Relaxed structures: La3FeC3

Films of La3FeC3 were cut with (001), (010), (100) or (110) faces. Each has the bulk's composition, and bare surfaces. Indices refer to the conventional cell of the ordered crystal (Cmcm). The in-plane lattice was held at the bulk's, and all atoms relaxed.

La3FeC3 (Cmcm), spin-polarized, relaxed in r2SCAN (doubtful):
{"group": "Cmcm", "cell": {"a": 8.753, "b": 10.724, "c": 5.54}, "sites": [["C", "4c", 0, 0.127, 0.25], ["C", "8g", 0.189, 0.3645, 0.25], ["Fe", "4c", 0, 0.2973, 0.25], ["La", "4c", 0, 0.1101, 0.75], ["La", "8g", 0.2042, 0.3779, 0.75]]}

The (001) surface of La3FeC3 (Cmcm), 13.6 Å film, spin-polarized, relaxed in PBEsol:
35
Lattice="6.8321 -0.0001 0 -1.3702 6.6933 0 0 0 23.8709" pbc="T T F"
La 5.968 0.705 6.473
La 2.604 1.13 6.609
C 0.572 3.013 6.628
La 4.877 3.915 6.609
C 2.625 5.528 6.628
C -0.301 5.821 6.572
Fe 1.079 4.694 6.711
C 5.793 0.848 9.103
Fe 4.397 1.987 9.082
C 2.813 1.173 9.21
La 0.613 2.803 9.244
C 4.877 3.702 9.21
La 2.838 5.53 9.244
La -0.461 5.951 9.253
La 5.893 0.766 11.935
La 2.634 1.174 11.935
C 0.558 3.013 11.935
La 4.84 3.878 11.935
Fe 1.044 4.723 11.935
C 2.621 5.543 11.935
C -0.355 5.865 11.935
La 0.613 2.803 14.627
La 2.838 5.53 14.627
La -0.461 5.951 14.618
C 2.813 1.173 14.661
C 4.877 3.702 14.661
C 5.793 0.848 14.767
Fe 4.397 1.987 14.789
C 0.572 3.013 17.243
Fe 1.079 4.694 17.16
C 2.625 5.528 17.243
La 2.604 1.13 17.262
La 4.877 3.915 17.262
C -0.301 5.821 17.299
La 5.968 0.705 17.398

The (010) surface of La3FeC3 (Cmcm), 10.6 Å film, spin-polarized, relaxed in PBEsol:
28
Lattice="5.4354 0 0 0 8.6389 0 0 0 21.2138" pbc="T T F"
La 1.359 0 6.243
C 4.077 0 6.709
La 4.077 2.47 6.686
La 4.077 6.169 6.686
C 1.359 2.632 6.873
C 1.359 6.007 6.873
Fe 1.359 4.319 7.521
Fe 4.077 0 8.48
C 4.077 1.67 9.135
C 4.077 6.969 9.135
La 1.359 1.725 9.342
C 1.359 4.319 9.307
La 1.359 6.914 9.342
La 4.077 4.319 9.4
La 1.359 4.319 11.813
La 4.077 1.725 11.872
C 4.077 4.319 11.907
La 4.077 6.914 11.872
C 1.359 1.67 12.079
C 1.359 6.969 12.079
Fe 1.359 0 12.734
Fe 4.077 4.319 13.693
C 4.077 2.632 14.341
C 4.077 6.007 14.341
C 1.359 0 14.505
La 1.359 2.47 14.528
La 1.359 6.169 14.528
La 4.077 0 14.971

The (010) surface of La3FeC3 (Cmcm), 10.6 Å film, spin-polarized, relaxed in r2SCAN (doubtful):
28
Lattice="5.5403 0 0 0 8.7544 0 0 0 21.2138" pbc="T T F"
La 1.385 0 6.131
La 4.155 2.448 6.618
La 4.155 6.306 6.618
C 4.155 0 6.659
C 1.385 2.659 6.832
C 1.385 6.095 6.832
Fe 1.385 4.377 7.473
Fe 4.155 0 8.479
C 4.155 1.713 9.126
C 4.155 7.041 9.126
La 1.385 1.751 9.327
C 1.385 4.377 9.272
La 1.385 7.004 9.327
La 4.155 4.377 9.408
La 1.385 4.377 11.806
La 4.155 1.751 11.887
C 4.155 4.377 11.942
La 4.155 7.004 11.887
C 1.385 1.713 12.088
C 1.385 7.041 12.088
Fe 1.385 0 12.735
Fe 4.155 4.377 13.741
C 4.155 2.659 14.382
C 4.155 6.095 14.382
C 1.385 0 14.555
La 1.385 2.448 14.595
La 1.385 6.306 14.595
La 4.155 0 15.083

The (100) surface of La3FeC3 (Cmcm), 8.6 Å film, spin-polarized, relaxed in PBEsol:
28
Lattice="5.4354 0 0 0 10.5867 0 0 0 20.826" pbc="T T F"
La 4.077 1.181 6.447
La 1.359 9.406 6.447
C 1.359 1.045 6.999
C 4.077 9.542 6.999
La 4.077 4.123 8.312
La 1.359 6.464 8.312
Fe 1.359 2.151 8.396
C 1.359 3.934 8.434
C 4.077 6.653 8.434
Fe 4.077 8.436 8.396
La 4.077 1.256 9.884
La 1.359 9.331 9.884
C 1.359 1.48 10.068
C 4.077 9.107 10.068
C 4.077 3.814 10.758
C 1.359 6.773 10.758
La 1.359 4.037 10.942
La 4.077 6.549 10.942
C 4.077 1.36 12.392
Fe 4.077 3.143 12.43
Fe 1.359 7.444 12.43
C 1.359 9.227 12.392
La 1.359 1.171 12.514
La 4.077 9.416 12.514
C 4.077 4.249 13.827
C 1.359 6.338 13.827
La 1.359 4.113 14.379
La 4.077 6.474 14.379

The (100) surface of La3FeC3 (Cmcm), 8.6 Å film, spin-polarized, relaxed in r2SCAN (doubtful):
28
Lattice="5.5403 0 0 0 10.7225 0 0 0 20.826" pbc="T T F"
La 4.155 1.125 6.326
La 1.385 9.598 6.326
C 1.385 1.086 6.947
C 4.155 9.637 6.947
La 4.155 4.195 8.313
La 1.385 6.527 8.313
Fe 1.385 2.182 8.374
C 1.385 3.991 8.42
C 4.155 6.732 8.42
Fe 4.155 8.54 8.374
La 4.155 1.265 9.867
La 1.385 9.458 9.867
C 1.385 1.482 10.054
C 4.155 9.24 10.054
C 4.155 3.879 10.772
C 1.385 6.844 10.772
La 1.385 4.097 10.959
La 4.155 6.626 10.959
C 4.155 1.37 12.406
C 1.385 9.352 12.406
La 1.385 1.166 12.513
Fe 4.155 3.179 12.452
Fe 1.385 7.543 12.452
La 4.155 9.556 12.513
C 4.155 4.275 13.879
C 1.385 6.447 13.879
La 1.385 4.236 14.5
La 4.155 6.486 14.5

The (110) surface of La3FeC3 (Cmcm), 13.4 Å film, spin-polarized, relaxed in PBEsol:
28
Lattice="5.4354 0 0 0 6.8321 0 0 0 24.8864" pbc="T T F"
La 1.359 0.782 6.559
C 4.077 1.14 6.925
La 1.359 4.313 7.167
C 4.077 4.122 7.472
Fe 4.077 2.496 7.97
C 1.359 6.31 8.588
La 4.077 6.31 8.727
La 1.359 2.037 9.676
C 4.077 1.969 9.725
Fe 1.359 5.812 10.412
La 4.077 4.025 11.244
C 1.359 4.257 11.185
C 1.359 0.314 11.581
La 4.077 0.436 11.721
La 1.359 2.305 13.166
C 4.077 2.426 13.305
La 1.359 5.547 13.642
C 4.077 5.315 13.702
Fe 4.077 3.761 14.474
La 4.077 0.703 15.211
C 1.359 0.772 15.161
La 1.359 3.263 16.159
C 4.077 3.262 16.298
Fe 1.359 0.244 16.917
C 1.359 5.45 17.414
La 4.077 5.259 17.72
C 1.359 1.6 17.962
La 4.077 1.958 18.327

The (110) surface of La3FeC3 (Cmcm), 13.4 Å film, spin-polarized, relaxed in r2SCAN (doubtful):
28
Lattice="5.5403 0 0 0 6.9212 0 0 0 24.8864" pbc="T T F"
La 1.385 0.802 6.469
C 4.155 1.194 6.842
La 1.385 4.382 7.167
C 4.155 4.192 7.47
Fe 4.155 2.538 7.935
C 1.385 6.431 8.552
La 4.155 6.423 8.627
C 4.155 1.984 9.7
La 1.385 2.07 9.651
Fe 1.385 5.897 10.391
La 4.155 4.062 11.22
C 1.385 4.324 11.187
C 1.385 0.322 11.596
La 4.155 0.473 11.691
La 1.385 2.303 13.195
C 4.155 2.454 13.291
C 4.155 5.373 13.699
La 1.385 5.635 13.666
Fe 4.155 3.8 14.496
La 4.155 0.706 15.236
C 1.385 0.792 15.186
La 1.385 3.274 16.259
C 4.155 3.266 16.334
Fe 1.385 0.237 16.951
C 1.385 5.505 17.417
La 4.155 5.315 17.72
C 1.385 1.582 18.044
La 4.155 1.974 18.417
